Relaxed structures: P-3m1 ZrS2(0001) on Fm-3m ZrO2(111)

1 cell of ZrS2(0001) on 1 of ZrO2(111), with [1-210] along [10-1]; the film is strained by −2.3% and −2.3% in the plane and +2.7% along its normal. The learned potential PET-MAD placed the film on the substrate, for up to three pairs of terminations. DFT then relaxed up to 6 Å on each side of the interface, with the rest of the substrate held and the rest of the film rigid, and the same atoms of each slab alone.

The interface (14 O, 8 S and 11 Zr atoms), relaxed in r2SCAN+rVV10:
33
Lattice="3.5926 0 0 -1.7963 3.1113 0 0 0 56" pbc="T T F"
O 0.003 2.074 6.858
Zr 1.795 3.103 7.652
O 1.798 1.035 8.392
O 1.797 3.109 9.8
Zr 1.792 1.035 10.546
O 0.001 2.072 11.274
O 1.796 1.037 12.744
Zr 0 2.074 13.478
O 0 0 14.211
O 0 2.074 15.678
Zr 0 0 16.411
O 1.796 1.037 17.144
O 0 0 18.611
Zr 1.796 1.037 19.344
O 0 2.074 20.078
O 1.796 1.037 21.553
Zr 0 2.074 22.287
O 0 0 23.025
O 0 2.074 24.434
Zr 0 0 25.171
O 1.796 1.037 25.934
S 3.589 0 28.46
Zr -0.004 2.075 29.944
S 1.793 1.038 31.42
S 3.586 0.003 34.367
Zr -0.007 2.077 35.85
S 1.79 1.04 37.333
S 3.586 0.003 40.383
Zr -0.007 2.077 41.865
S 1.79 1.04 43.348
S 3.591 0.001 46.296
Zr 0.004 2.068 47.771
S 1.796 1.039 49.252

The strained slab of P-3m1 ZrS2(0001) alone (8 S and 4 Zr atoms), relaxed in r2SCAN+rVV10:
12
Lattice="3.5926 0 0 -1.7963 3.1113 0 0 0 34.56" pbc="T T F"
S 3.581 0 6.899
Zr -0.012 2.073 8.38
S 1.785 1.04 9.855
S 3.583 0.009 12.777
Zr -0.01 2.083 14.259
S 1.786 1.046 15.742
S 3.583 0.009 18.792
Zr -0.01 2.083 20.275
S 1.786 1.046 21.757
S 3.587 0.007 24.705
Zr 0 2.075 26.18
S 1.793 1.046 27.661
